Relaxed point defects in W3O8Zn3 (R-3m)

Each is one defect in a periodic cell, named by the atoms that it adds and removes. Nearby atoms may have rearranged, and its site needn't be the most stable one. Unless it was free, the lattice is the bulk crystal's, which may come from another functional.

W in place of one O atom (O47W19Zn18, charge +1, atomic moments summing to 0.9 μB), loosely relaxed in r2SCAN:
84
Lattice="-8.6363 -4.9862 0 -8.6363 4.9862 0 -2.8788 -1.6621 -12.9343" pbc="T T T"
Zn -6.042 -3.487 -12.47
Zn -8.927 1.496 -12.462
Zn -11.572 -3.551 -12.433
Zn -8.66 -4.951 -11.086
Zn -11.51 0.028 -11.106
Zn -5.763 -0.006 -11.117
O -5.801 -3.32 -10.578
O -8.67 1.688 -10.58
O -11.456 -3.367 -10.541
O -10.122 -5.809 -10.055
O -14.379 -3.289 -10.087
O -15.785 -0.853 -10.125
O -12.973 -0.85 -10.091
O -7.269 -0.836 -10.116
O -11.54 1.742 -10.104
O -8.664 -3.263 -10.047
O -10.09 -0.798 -10.036
O -4.342 -0.829 -10.041
W -16.022 -2.554 -9.087
W -12.843 -2.554 -9.128
W -7.05 -2.56 -9.081
W -4.499 -2.57 -9.098
W -14.434 0.204 -9.073
W -8.657 0.202 -9.091
W -9.937 2.409 -9.081
W -11.512 -4.815 -9.013
W -10.219 -2.574 -9.021
O -14.414 -1.648 -7.997
O -8.62 -1.601 -7.979
O -11.556 3.285 -7.981
O -17.293 -1.675 -7.852
O -7.199 -4.123 -7.848
O -5.784 -1.717 -7.823
O -13.03 0.869 -7.846
O -10.034 0.891 -7.815
O -7.262 0.886 -7.848
O -12.953 -4.071 -7.696
O -11.583 -1.698 -7.699
Zn -8.974 -4.795 -7.211
Zn -5.871 -0.032 -6.904
Zn -11.539 0.121 -6.903
W -11.245 -3.475 -6.742
Zn -14.397 -1.662 -6.062
Zn -8.48 -1.63 -6.065
Zn -11.462 3.171 -6.066
O -12.762 -2.602 -5.301
O -10.091 -2.504 -5.297
O -2.884 0.02 -5.299
O -7.086 -2.54 -5.131
O -14.333 0.014 -5.118
O -8.573 0.033 -5.106
O -12.953 2.414 -5.117
O -9.984 2.412 -5.127
O -7.183 2.428 -5.125
O -17.233 -0.026 -5.015
O -11.469 -0.022 -4.968
O -5.72 -0.029 -4.971
W -10.163 -4.109 -3.923
W -11.465 -1.861 -3.87
W -5.715 -1.883 -3.879
W -15.638 0.885 -3.901
W -13.073 0.892 -3.87
W -9.866 0.897 -3.864
W -7.309 0.898 -3.87
W -4.124 0.887 -3.869
W -8.589 3.121 -3.909
O -8.609 -3.388 -2.916
O -12.88 -0.888 -2.884
O -10.049 -0.882 -2.893
O -15.854 -0.824 -2.879
O -4.273 -0.83 -2.907
O -5.674 1.619 -2.896
O -10.016 4.151 -2.905
O -7.083 -0.827 -2.84
O -11.466 1.55 -2.846
O -11.441 -3.361 -2.414
O -14.36 1.628 -2.388
O -8.581 1.662 -2.389
Zn -11.466 3.282 -1.854
Zn -14.383 -1.677 -1.845
Zn -8.576 -1.715 -1.837
Zn -11.234 -3.234 -0.502
Zn -5.539 -3.128 -0.487
Zn -8.352 1.845 -0.491

W in place of one O atom (O47W19Zn18, charge +5, atomic moments summing to 1 μB), loosely relaxed in r2SCAN:
84
Lattice="-8.6363 -4.9862 0 -8.6363 4.9862 0 -2.8788 -1.6621 -12.9343" pbc="T T T"
Zn -11.773 -3.498 -12.524
Zn -14.335 1.578 -12.435
Zn -9.028 1.63 -12.427
Zn -8.511 -4.835 -11.149
Zn -11.53 0.166 -11.111
Zn -5.87 0.154 -11.129
O -11.536 -3.233 -10.636
O -5.654 -3.219 -10.463
O -8.77 1.774 -10.467
O -10.064 -5.722 -10.154
O -4.334 -0.74 -10.129
O -14.465 -3.168 -10.031
O -8.574 -3.167 -10.042
O -15.741 -0.689 -9.98
O -12.967 -0.732 -10.033
O -10.076 -0.727 -10.043
O -7.295 -0.685 -9.988
O -11.521 1.821 -9.951
W -11.512 -4.786 -9.19
W -12.813 -2.479 -9.151
W -10.228 -2.477 -9.166
W -16.043 -2.46 -9.025
W -7.002 -2.461 -9.019
W -4.405 -2.344 -9.002
W -14.359 0.284 -9.003
W -8.685 0.285 -9.017
W -10.002 2.647 -9.006
O -14.395 -1.577 -7.972
O -8.651 -1.575 -7.977
O -11.517 -1.66 -7.883
O -12.894 -4.007 -7.821
O -10.148 -4.007 -7.83
O -7.095 -3.984 -7.779
O -17.287 -1.564 -7.768
O -5.763 -1.564 -7.765
O -7.316 1 -7.785
O -12.935 0.904 -7.704
O -10.106 0.902 -7.714
Zn -8.575 -4.822 -6.914
Zn -5.84 0.167 -6.909
Zn -2.908 -1.03 -6.763
Zn -11.517 -3.048 -6.5
W -11.515 1.387 -6.525
Zn -14.433 -1.676 -6.03
Zn -8.586 -1.67 -6.03
O -12.894 2.306 -5.26
O -10.119 2.295 -5.256
O -7.116 -2.586 -5.168
O -2.882 0.119 -5.249
O -7.259 2.393 -5.165
O -12.902 -2.548 -5.132
O -10.126 -2.545 -5.146
O -14.387 -0.001 -5.122
O -8.619 0 -5.108
O -17.288 -0.024 -5.006
O -11.502 -0.036 -5.019
O -5.732 -0.02 -4.994
W -5.714 -1.895 -3.962
W -8.664 3.091 -3.966
W -10.213 -4.115 -3.854
W -13.105 0.834 -3.863
W -9.906 0.842 -3.851
W -15.667 0.874 -3.908
W -7.346 0.881 -3.891
W -11.512 -1.877 -3.8
W -4.175 0.872 -3.833
O -4.291 -0.882 -2.966
O -10.092 4.108 -2.981
O -8.644 -3.414 -2.914
O -15.94 -0.882 -2.942
O -10.089 -0.876 -2.851
O -7.081 -0.893 -2.931
O -11.511 1.557 -2.906
O -5.738 1.58 -2.876
O -12.94 -0.876 -2.832
O -11.496 -3.385 -2.358
O -14.368 1.647 -2.438
O -8.637 1.665 -2.419
Zn -8.553 -1.725 -1.874
Zn -11.503 3.259 -1.851
Zn -14.477 -1.703 -1.827
Zn -5.512 -3.176 -0.528
Zn -11.278 -3.115 -0.477
Zn -8.525 1.991 -0.509

W in place of one O atom (O47W19Zn18, charge -1, atomic moments summing to 0.9 μB), loosely relaxed in r2SCAN:
84
Lattice="-8.6363 -4.9862 0 -8.6363 4.9862 0 -2.8788 -1.6621 -12.9343" pbc="T T T"
Zn -11.741 -3.503 -12.386
Zn -14.683 1.468 -12.444
Zn -8.923 1.497 -12.447
Zn -17.24 -0.007 -11.076
Zn -11.505 -0.022 -11.053
Zn -5.72 0.018 -11.069
O -14.385 1.618 -10.576
O -8.6 1.666 -10.582
O -11.452 -3.37 -10.522
O -8.586 -3.279 -10.108
O -18.712 -0.885 -10.121
O -15.747 -0.872 -10.103
O -7.208 -0.853 -10.097
O -4.301 -0.902 -10.094
O -10.002 -0.801 -10.087
O -11.495 1.699 -10.082
O -14.36 -3.293 -10.041
O -12.958 -0.863 -10.044
W -15.948 -2.586 -9.074
W -7.011 -2.606 -9.081
W -14.367 0.158 -9.059
W -8.611 0.184 -9.09
W -13.096 2.387 -9.095
W -9.877 2.397 -9.084
W -11.461 -4.853 -9.033
W -12.741 -2.614 -8.979
W -10.159 -2.602 -9.04
O -8.56 -1.627 -7.971
O -11.504 3.248 -7.972
O -17.251 -1.673 -7.855
O -14.363 -1.677 -7.936
O -5.758 -1.773 -7.813
O -15.815 0.826 -7.85
O -13.004 0.868 -7.799
O -9.973 0.898 -7.807
O -7.248 0.866 -7.804
O -12.949 -4.326 -7.699
O -11.357 -1.58 -7.7
Zn -9.013 -4.774 -7.24
W -11.316 -3.437 -6.863
Zn -5.889 -0.108 -6.879
Zn -11.478 0.171 -6.88
Zn -14.447 -1.638 -6.02
Zn -8.579 -1.638 -6.041
Zn -11.505 3.262 -6.041
O -12.807 -2.582 -5.33
O -10.161 -2.552 -5.266
O -2.876 0.104 -5.264
O -7.147 -2.507 -5.09
O -14.397 0.05 -5.094
O -8.635 0.046 -5.08
O -10.043 2.446 -5.089
O -12.998 2.463 -5.093
O -7.245 2.459 -5.095
O -8.648 -4.983 -4.946
O -11.514 0.006 -4.942
O -5.769 -0.007 -4.941
W -7.053 -4.068 -3.861
W -11.519 -1.857 -3.868
W -13.122 0.92 -3.852
W -4.155 0.931 -3.861
W -8.643 3.145 -3.869
W -10.217 -4.073 -3.848
W -5.758 -1.848 -3.843
W -9.919 0.914 -3.829
W -7.361 0.921 -3.842
O -12.933 -0.828 -2.855
O -4.346 -0.805 -2.857
O -5.751 1.63 -2.863
O -8.644 -3.354 -2.848
O -15.898 -0.799 -2.842
O -10.113 -0.83 -2.845
O -7.151 -0.807 -2.81
O -1.423 -0.817 -2.844
O -11.521 1.59 -2.824
O -11.516 -3.313 -2.367
O -14.396 1.655 -2.36
O -8.628 1.678 -2.352
Zn -14.412 -1.663 -1.837
Zn -8.644 -1.666 -1.794
Zn -11.527 3.315 -1.83
Zn -11.231 -3.108 -0.473
Zn -14.078 1.819 -0.473
Zn -8.348 1.843 -0.451

W in place of one O atom (O47W19Zn18, charge -3, atomic moments summing to 0.7 μB), loosely relaxed in r2SCAN:
84
Lattice="-8.6363 -4.9862 0 -8.6363 4.9862 0 -2.8788 -1.6621 -12.9343" pbc="T T T"
Zn -15.45 0.051 -12.899
Zn -3.781 -1.421 -12.58
Zn -11.609 -3.961 -12.419
Zn -9.572 1.942 -12.394
W -5.54 -3.167 -11.422
Zn -5.605 -0.158 -11.163
Zn -17.217 0.012 -11.123
Zn -11.546 0.044 -11.129
O -11.439 -3.39 -10.5
O -8.64 1.707 -10.527
O -12.912 -1.018 -10.154
O -7.278 -0.757 -10.187
O -14.308 -3.4 -10.087
O -8.694 -3.227 -10.148
O -15.757 -0.979 -10.119
O -10.057 -0.793 -10.089
O -4.026 -0.765 -10.001
O -11.259 1.78 -10.041
O -18.584 -0.802 -9.935
W -6.984 -2.553 -9.346
W -14.325 0.15 -9.338
W -12.951 2.409 -9.264
W -15.889 -2.649 -9.067
W -8.621 0.205 -9.069
W -12.738 -2.647 -9.037
W -10.201 -2.531 -9.05
W -11.364 -4.771 -8.933
W -9.769 2.444 -8.94
O -5.68 -1.732 -8.079
O -12.942 0.816 -8.077
O -15.707 0.87 -8.108
O -14.32 -1.754 -7.97
O -8.636 -1.598 -7.975
O -11.34 3.379 -7.859
O -11.509 -1.678 -7.801
O -7.179 0.773 -7.817
O -12.823 -4.163 -7.728
O -9.979 -4.011 -7.728
O -17.062 -1.716 -7.735
O -9.973 0.874 -7.744
Zn -17.073 0.078 -6.959
Zn -5.706 -0.115 -6.916
Zn -11.547 0.052 -6.918
Zn -14.428 -1.624 -6.041
Zn -8.663 -1.567 -6.034
Zn -2.919 -1.614 -5.96
O -12.969 -2.459 -5.071
O -4.415 -2.451 -5.059
O -10.162 -2.424 -5.112
O -7.169 -2.43 -5.103
O -14.429 0.118 -5.118
O -2.938 0.112 -5.089
O -10.058 2.512 -5.093
O -7.263 2.516 -5.071
O -8.648 -4.918 -5.007
O -11.568 0.083 -4.952
O -8.67 0.113 -5.043
O -5.8 0.034 -4.929
W -10.279 -3.978 -3.879
W -7.084 -3.995 -3.872
W -8.673 3.206 -3.86
W -11.557 -1.797 -3.841
W -5.802 -1.785 -3.786
W -13.168 0.974 -3.82
W -9.958 1.001 -3.811
W -7.398 0.996 -3.794
W -4.182 0.987 -3.815
O -8.673 -3.296 -2.875
O -15.92 -0.722 -2.855
O -1.44 -0.734 -2.876
O -12.976 -0.752 -2.817
O -7.206 -0.752 -2.797
O -4.37 -0.766 -2.778
O -10.165 -0.741 -2.825
O -11.572 1.686 -2.817
O -5.793 1.69 -2.796
O -11.524 -3.262 -2.399
O -5.862 -3.316 -2.32
O -8.714 1.794 -2.325
Zn -8.715 -1.587 -1.754
Zn -14.453 -1.588 -1.743
Zn -2.851 -1.542 -1.665
Zn -15.344 1.031 -0.391
Zn -9.361 2.718 -0.305

W in place of one O atom (O47W19Zn18, charge -5, atomic moments summing to 0.7 μB), loosely relaxed in r2SCAN:
84
Lattice="-8.6363 -4.9862 0 -8.6363 4.9862 0 -2.8788 -1.6621 -12.9343" pbc="T T T"
Zn -11.321 -5.085 -12.89
Zn -15.226 -0.139 -12.65
Zn -11.917 2.401 -12.502
Zn -9.533 1.749 -12.382
W -5.637 -3.072 -11.512
Zn -11.578 0.234 -11.195
Zn -8.654 -4.828 -11.138
Zn -5.761 -0.019 -11.124
O -11.477 -3.269 -10.479
O -8.683 1.775 -10.493
O -12.923 -0.884 -10.186
O -14.377 -3.276 -10.08
O -8.733 -3.121 -10.141
O -15.821 -0.884 -10.115
O -7.345 -0.631 -10.074
O -10.114 -0.678 -10.032
O -4.143 -0.639 -10.04
O -11.348 1.876 -9.969
O -10.019 -5.685 -9.95
W -14.364 0.277 -9.363
W -7.031 -2.44 -9.287
W -4.429 -2.441 -9.226
W -12.773 -2.526 -9.065
W -11.449 -4.658 -8.963
W -15.949 -2.539 -9.045
W -10.258 -2.443 -9.047
W -8.693 0.309 -9.004
W -9.846 2.555 -8.943
O -7.12 -4.023 -8.094
O -14.365 -1.644 -7.978
O -5.749 -1.613 -7.997
O -13.009 0.93 -8.05
O -8.695 -1.515 -7.94
O -2.78 -1.504 -7.87
O -11.565 -1.588 -7.786
O -7.235 0.908 -7.764
O -12.891 -4.037 -7.739
O -10.039 -3.937 -7.738
O -17.135 -1.616 -7.721
O -10.036 1.011 -7.688
Zn -8.485 -4.821 -6.975
Zn -5.745 0.005 -6.916
Zn -11.609 0.143 -6.931
Zn -14.345 -1.715 -6.053
Zn -8.633 -1.677 -6.029
Zn -11.497 3.3 -5.979
O -12.895 -2.558 -5.05
O -10.108 -2.551 -5.093
O -7.119 -2.545 -5.133
O -14.341 0.021 -5.14
O -8.611 0.008 -5.07
O -2.882 0.031 -5.098
O -12.981 2.43 -5.093
O -10.017 2.416 -5.098
O -7.189 2.415 -5.098
O -17.241 -0.026 -5.019
O -11.499 -0.031 -4.95
O -5.731 -0.047 -4.939
W -10.213 -4.117 -3.865
W -15.644 0.878 -3.894
W -8.609 3.089 -3.874
W -11.477 -1.894 -3.816
W -5.745 -1.889 -3.822
W -13.089 0.889 -3.836
W -9.883 0.897 -3.821
W -7.343 0.896 -3.82
W -4.135 0.876 -3.804
O -8.602 -3.428 -2.916
O -15.839 -0.842 -2.894
O -10.019 4.124 -2.875
O -10.075 -0.854 -2.814
O -7.161 -0.863 -2.827
O -4.331 -0.869 -2.833
O -12.896 -0.849 -2.842
O -11.499 1.601 -2.82
O -5.734 1.601 -2.795
O -14.411 1.567 -2.364
O -8.614 1.654 -2.391
O -11.455 -3.417 -2.336
Zn -14.364 -1.66 -1.722
Zn -8.626 -1.745 -1.69
Zn -11.436 3.28 -1.538
Zn -14.636 0.686 -0.403
Zn -2.584 0.578 -0.334

O in place of one Zn atom (O49W18Zn17, charge +2), loosely relaxed in r2SCAN:
84
Lattice="-8.6363 -4.9862 0 -8.6363 4.9862 0 -2.8788 -1.6621 -12.9343" pbc="T T T"
Zn -11.551 -2.993 -12.44
Zn -8.68 1.433 -12.44
O -13.443 1.109 -11.857
Zn -11.672 0.097 -11.175
Zn -8.741 -4.957 -11.135
Zn -5.811 0.093 -11.117
O -14.059 1.457 -10.575
O -11.523 -3.28 -10.516
O -8.646 1.651 -10.51
O -8.625 -3.241 -10.082
O -7.25 -0.871 -10.074
O -15.83 -0.83 -10.106
O -4.301 -0.834 -10.068
O -10.133 -5.823 -10.042
O -14.409 -3.249 -10.029
O -13.022 -0.88 -10.018
O -10.07 -0.82 -10.037
O -11.496 1.749 -10.035
W -4.44 -2.469 -9.153
W -14.496 0.076 -9.151
W -7.072 -2.564 -9.095
W -11.474 -4.759 -9.03
W -15.999 -2.619 -9.017
W -12.79 -2.584 -9.007
W -10.242 -2.539 -9.042
W -8.673 0.183 -9.034
W -9.913 2.414 -9.027
O -8.589 -1.685 -7.954
O -2.922 -1.648 -7.954
O -13.044 0.895 -8.004
O -7.169 -4.123 -7.876
O -5.771 -1.72 -7.872
O -14.414 -1.623 -7.933
O -12.906 -4.145 -7.805
O -10.102 -4.1 -7.803
O -17.262 -1.688 -7.812
O -11.524 -1.697 -7.781
O -7.259 0.836 -7.8
O -10.046 0.88 -7.785
Zn -8.629 -4.97 -6.865
Zn -5.76 -0.018 -6.897
Zn -11.596 0.056 -6.927
Zn -14.412 -1.656 -5.966
Zn -8.652 -1.668 -5.993
Zn -2.893 -1.656 -6.002
O -12.918 -2.539 -5.134
O -10.14 -2.532 -5.124
O -7.154 -2.522 -5.123
O -4.365 -2.512 -5.082
O -2.883 0.034 -5.067
O -14.409 0.076 -5.128
O -8.661 0.063 -5.137
O -10.059 2.487 -5.069
O -7.275 2.468 -5.126
O -11.548 0.013 -4.99
O -5.763 -0.01 -4.974
O -8.651 -4.983 -4.947
W -7.057 -4.06 -3.861
W -10.242 -4.041 -3.851
W -11.54 -1.841 -3.887
W -5.785 -1.846 -3.865
W -13.139 0.912 -3.862
W -9.927 0.91 -3.874
W -7.374 0.915 -3.888
W -4.178 0.932 -3.862
W -8.632 3.136 -3.851
O -15.873 -0.806 -2.858
O -12.94 -0.819 -2.869
O -10.144 -0.811 -2.879
O -7.179 -0.808 -2.867
O -5.78 1.609 -2.877
O -8.644 -3.352 -2.845
O -4.42 -0.781 -2.785
O -1.351 -0.769 -2.785
O -11.533 1.551 -2.797
O -11.54 -3.289 -2.38
O -5.787 -3.326 -2.379
O -8.632 1.63 -2.383
Zn -11.51 3.319 -2.137
Zn -14.413 -1.685 -1.852
Zn -8.675 -1.641 -1.85
Zn -6.002 -3.331 -0.498
Zn -11.594 -3.036 -0.493
Zn -8.325 1.295 -0.509

O in place of one Zn atom (O49W18Zn17, charge +4), loosely relaxed in r2SCAN:
84
Lattice="-8.6363 -4.9862 0 -8.6363 4.9862 0 -2.8788 -1.6621 -12.9343" pbc="T T T"
Zn -11.913 -3.554 -12.446
Zn -5.985 -3.45 -12.442
Zn -9.033 1.434 -12.447
Zn -8.542 -4.926 -11.159
Zn -11.53 0.045 -11.067
Zn -5.74 -0.018 -11.066
O -8.73 1.625 -10.553
O -11.606 -3.378 -10.549
O -5.795 -3.338 -10.529
O -10.076 -5.81 -10.227
O -14.394 -3.264 -10.082
O -8.66 -3.25 -10.081
O -15.786 -0.875 -10.08
O -13.003 -0.855 -10.061
O -10.034 -0.847 -10.081
O -7.25 -0.849 -10.06
O -4.259 -0.872 -10.033
O -11.528 1.748 -10.031
W -11.434 -4.861 -9.126
W -15.974 -2.615 -9.085
W -12.797 -2.521 -9.079
W -10.253 -2.539 -9.083
W -8.593 0.17 -9.074
W -9.929 2.499 -9.118
W -7.09 -2.621 -9.041
W -4.53 -2.607 -9.05
W -14.461 0.171 -9.038
O -14.403 -1.688 -7.968
O -2.924 -1.673 -8.011
O -8.671 -1.646 -7.968
O -12.883 -4.114 -7.936
O -10.112 -4.12 -7.887
O -17.265 -1.7 -7.884
O -10.012 0.883 -7.92
O -7.207 -4.152 -7.796
O -11.516 -1.686 -7.82
O -5.798 -1.734 -7.822
O -13.041 0.843 -7.823
O -7.222 0.854 -7.818
Zn -8.744 -5.042 -6.89
Zn -5.664 -0.02 -6.949
Zn -11.493 0.098 -6.941
O -2.693 -1.541 -6.597
Zn -14.408 -1.675 -6.032
Zn -8.652 -1.666 -6.032
O -10.122 -2.559 -5.116
O -12.918 -2.536 -5.118
O -7.146 -2.491 -5.106
O -14.361 0.043 -5.11
O -8.651 0.051 -5.115
O -7.27 2.479 -5.111
O -17.216 0.03 -4.958
O -11.519 -0.011 -4.968
O -5.766 0.001 -4.971
O -2.889 0.021 -4.89
O -10.057 2.47 -4.918
O -13.008 2.46 -4.757
W -10.18 -4.104 -3.857
W -11.511 -1.889 -3.904
W -15.626 0.943 -3.89
W -7.392 0.942 -3.898
W -8.649 3.185 -3.858
W -5.827 -1.739 -3.824
W -13.052 0.806 -3.822
W -9.921 0.883 -3.834
W -4.21 0.938 -3.833
O -8.581 -3.373 -2.901
O -10.135 -0.861 -2.897
O -15.844 -0.758 -2.902
O -5.802 1.62 -2.888
O -12.937 -0.84 -2.836
O -7.191 -0.819 -2.831
O -4.429 -0.756 -2.784
O -11.502 1.526 -2.783
O -9.984 4.203 -2.758
O -11.455 -3.388 -2.4
O -8.644 1.731 -2.391
O -14.223 1.759 -2.421
Zn -11.534 3.312 -1.865
Zn -14.461 -1.692 -1.806
Zn -8.697 -1.702 -1.806
Zn -11.194 -3.277 -0.473
Zn -5.24 -3.022 -0.503
Zn -8.43 1.918 -0.47

O in place of one Zn atom (O49W18Zn17, charge -2), loosely relaxed in r2SCAN:
84
Lattice="-8.6363 -4.9862 0 -8.6363 4.9862 0 -2.8788 -1.6621 -12.9343" pbc="T T T"
Zn -10.846 -3.432 -12.455
Zn -8.257 1.118 -12.452
Zn -8.644 -4.94 -11.126
Zn -11.509 0.004 -11.094
Zn -5.806 -0.021 -11.113
O -11.465 -3.324 -10.575
O -8.621 1.625 -10.577
O -5.781 -3.312 -10.484
O -10.117 -5.832 -10.105
O -14.402 -3.283 -10.1
O -12.992 -0.851 -10.094
O -15.817 -0.847 -10.088
O -4.297 -0.837 -10.078
O -11.518 1.71 -10.083
O -8.644 -3.267 -10.004
O -10.03 -0.856 -10.049
O -7.25 -0.849 -9.988
W -11.513 -4.801 -9.084
W -16 -2.581 -9.091
W -12.795 -2.576 -9.101
W -4.496 -2.592 -9.065
W -14.401 0.2 -9.067
W -9.925 2.405 -9.094
W -10.236 -2.581 -9.038
W -7.03 -2.597 -9.019
W -8.647 0.191 -9.035
O -14.395 -1.682 -7.979
O -2.864 -1.652 -7.972
O -8.661 -1.647 -7.917
O -12.909 -4.115 -7.845
O -10.143 -4.136 -7.799
O -17.285 -1.706 -7.843
O -11.539 -1.715 -7.815
O -5.743 -1.719 -7.784
O -15.787 0.831 -7.784
O -12.988 0.841 -7.821
O -10.047 0.884 -7.81
O -7.261 0.895 -7.8
Zn -5.76 0.025 -6.967
Zn -17.292 -0.014 -6.892
Zn -11.516 -0.003 -6.887
Zn -8.662 -1.666 -5.996
Zn -14.398 -1.638 -6.041
Zn -11.507 3.323 -6.027
O -2.849 0.077 -5.152
O -13.001 2.425 -5.157
O -7.178 -2.56 -5.132
O -12.895 -2.47 -5.123
O -10.125 -2.503 -5.063
O -14.403 0.036 -5.067
O -8.664 0.067 -5.126
O -10.041 2.476 -5.078
O -7.258 2.49 -5.129
O -5.789 0.021 -5.043
O -8.638 -4.987 -4.941
O -11.508 0.002 -4.936
W -5.775 -1.851 -3.937
W -7.359 0.928 -3.902
W -4.169 0.941 -3.929
W -10.258 -4.058 -3.839
W -7.041 -4.054 -3.82
W -11.528 -1.844 -3.814
W -13.128 0.937 -3.84
W -9.911 0.919 -3.834
W -8.628 3.145 -3.849
O -4.372 -0.803 -3.042
O -7.15 -0.796 -2.913
O -5.766 1.602 -2.9
O -8.646 -3.363 -2.831
O -15.872 -0.819 -2.818
O -12.926 -0.801 -2.818
O -10.099 -0.802 -2.815
O -11.511 1.618 -2.822
O -10.034 4.173 -2.822
O -11.587 -3.392 -2.372
O -5.733 -3.23 -2.376
O -8.597 1.658 -2.368
Zn -2.93 -1.628 -1.934
Zn -14.395 -1.697 -1.798
Zn -8.603 -1.646 -1.794
Zn -8.223 1.631 -0.466
O -3.923 -1.064 -0.438
Zn -5.403 -2.296 -0.333
Zn -3.626 0.813 -0.304

O in place of one Zn atom (O49W18Zn17, charge -4), loosely relaxed in r2SCAN:
84
Lattice="-8.6363 -4.9862 0 -8.6363 4.9862 0 -2.8788 -1.6621 -12.9343" pbc="T T T"
Zn -10.834 -3.501 -12.466
Zn -9.427 1.063 -12.485
Zn -8.632 -4.96 -11.161
Zn -11.393 -0.005 -11.153
Zn -5.775 -0.021 -11.201
O -11.426 -3.336 -10.568
O -8.664 1.608 -10.557
O -5.74 -3.304 -10.487
O -14.363 -3.297 -10.112
O -18.723 -0.858 -10.08
O -15.785 -0.849 -10.111
O -12.928 -0.848 -10.105
O -4.263 -0.841 -10.065
O -8.616 -3.282 -10.005
O -10 -0.872 -9.998
O -7.21 -0.846 -9.987
O -11.481 1.702 -10.034
W -11.487 -4.811 -9.077
W -15.971 -2.589 -9.116
W -12.763 -2.581 -9.112
W -14.36 0.19 -9.085
W -13.094 2.399 -9.058
W -9.889 2.388 -9.056
W -10.203 -2.599 -9.026
W -7.001 -2.593 -9.026
W -8.613 0.188 -9.025
O -14.363 -1.686 -7.995
O -11.48 3.338 -7.956
O -8.623 -1.664 -7.902
O -12.884 -4.116 -7.845
O -10.114 -4.148 -7.79
O -17.231 -1.704 -7.843
O -11.513 -1.726 -7.81
O -5.717 -1.725 -7.784
O -15.75 0.821 -7.808
O -12.965 0.832 -7.824
O -10.006 0.869 -7.773
O -7.213 0.895 -7.812
Zn -5.727 0.019 -6.957
Zn -17.247 -0.01 -6.901
Zn -11.498 -0.015 -6.879
Zn -8.64 -1.667 -5.967
Zn -2.869 -1.654 -6.011
Zn -14.374 -1.636 -6.036
O -2.849 0.095 -5.185
O -12.99 2.422 -5.167
O -7.24 2.49 -5.151
O -12.889 -2.477 -5.119
O -10.127 -2.495 -5.075
O -7.144 -2.543 -5.131
O -14.385 0.051 -5.081
O -8.644 0.067 -5.127
O -10.022 2.464 -5.133
O -8.623 -4.967 -4.971
O -5.761 0.016 -5.042
O -11.511 -0.003 -4.938
W -10.253 -4.066 -3.852
W -5.728 -1.835 -3.917
W -7.342 0.943 -3.903
W -4.152 0.922 -3.912
W -8.63 3.15 -3.875
W -7.03 -4.05 -3.834
W -11.526 -1.845 -3.812
W -13.108 0.943 -3.832
W -9.906 0.938 -3.849
O -4.338 -0.805 -3.044
O -15.869 -0.808 -2.86
O -7.143 -0.797 -2.922
O -1.417 -0.815 -2.896
O -5.748 1.627 -2.905
O -8.637 -3.357 -2.849
O -12.935 -0.809 -2.808
O -10.091 -0.8 -2.824
O -11.505 1.629 -2.847
O -11.564 -3.404 -2.373
O -5.727 -3.237 -2.367
O -8.59 1.666 -2.408
Zn -8.602 -1.634 -1.797
Zn -14.413 -1.674 -1.73
Zn -11.167 3.13 -1.442
O -4.064 -1.099 -0.529
Zn -5.459 -2.341 -0.396
Zn -9.153 2.289 -0.438
Zn -3.477 0.701 -0.324

O in place of one Zn atom (O49W18Zn17, charge +1, atomic moments summing to 1 μB), loosely relaxed in r2SCAN:
84
Lattice="-8.6363 -4.9862 0 -8.6363 4.9862 0 -2.8788 -1.6621 -12.9343" pbc="T T T"
Zn -11.549 -2.991 -12.439
Zn -8.71 1.428 -12.445
O -13.542 1.173 -11.891
Zn -11.756 0.146 -11.201
Zn -8.685 -4.983 -11.098
Zn -5.769 0.063 -11.096
O -14.164 1.528 -10.584
O -11.537 -3.279 -10.534
O -8.663 1.666 -10.537
O -8.644 -3.246 -10.102
O -15.816 -0.845 -10.065
O -10.077 -0.818 -10.057
O -7.258 -0.848 -10.101
O -4.291 -0.831 -10.061
O -10.13 -5.828 -10.046
O -14.407 -3.254 -10.04
O -13.021 -0.862 -10.026
O -11.514 1.743 -10.035
W -7.081 -2.552 -9.118
W -10.251 -2.536 -9.063
W -4.455 -2.509 -9.105
W -14.448 0.129 -9.099
W -8.676 0.193 -9.056
W -11.498 -4.767 -9.045
W -16.009 -2.606 -9.039
W -12.803 -2.576 -9.022
W -9.918 2.412 -9.038
O -8.612 -1.669 -7.969
O -7.17 -4.096 -7.867
O -5.787 -1.713 -7.867
O -14.427 -1.648 -7.938
O -2.902 -1.633 -7.949
O -13.04 0.889 -7.895
O -12.907 -4.131 -7.8
O -10.111 -4.094 -7.818
O -17.272 -1.703 -7.802
O -11.526 -1.7 -7.787
O -7.263 0.839 -7.811
O -10.045 0.875 -7.789
Zn -8.634 -4.962 -6.902
Zn -11.566 0.037 -6.919
Zn -5.769 -0.012 -6.91
Zn -14.407 -1.663 -5.998
Zn -8.643 -1.673 -6.02
Zn -2.886 -1.658 -6.015
O -12.916 -2.537 -5.126
O -10.131 -2.53 -5.119
O -7.151 -2.523 -5.117
O -2.877 0.031 -5.068
O -14.401 0.062 -5.121
O -8.655 0.051 -5.134
O -12.991 2.471 -5.075
O -10.057 2.48 -5.071
O -7.263 2.462 -5.128
O -8.644 -4.987 -4.961
O -11.538 0.007 -4.975
O -5.757 -0.016 -4.973
W -7.048 -4.065 -3.861
W -10.234 -4.045 -3.854
W -5.778 -1.854 -3.86
W -11.532 -1.848 -3.881
W -13.135 0.907 -3.858
W -9.915 0.907 -3.869
W -7.371 0.911 -3.888
W -4.17 0.928 -3.861
W -8.625 3.127 -3.859
O -15.868 -0.813 -2.862
O -12.933 -0.823 -2.86
O -10.134 -0.816 -2.873
O -7.169 -0.81 -2.864
O -5.774 1.601 -2.877
O -8.636 -3.359 -2.846
O -4.407 -0.79 -2.786
O -1.347 -0.777 -2.793
O -11.526 1.55 -2.795
O -11.53 -3.299 -2.377
O -5.779 -3.333 -2.372
O -8.626 1.631 -2.385
Zn -11.499 3.314 -2.104
Zn -14.409 -1.696 -1.844
Zn -8.66 -1.649 -1.839
Zn -5.942 -3.37 -0.473
Zn -11.579 -3.028 -0.48
Zn -8.348 1.318 -0.499
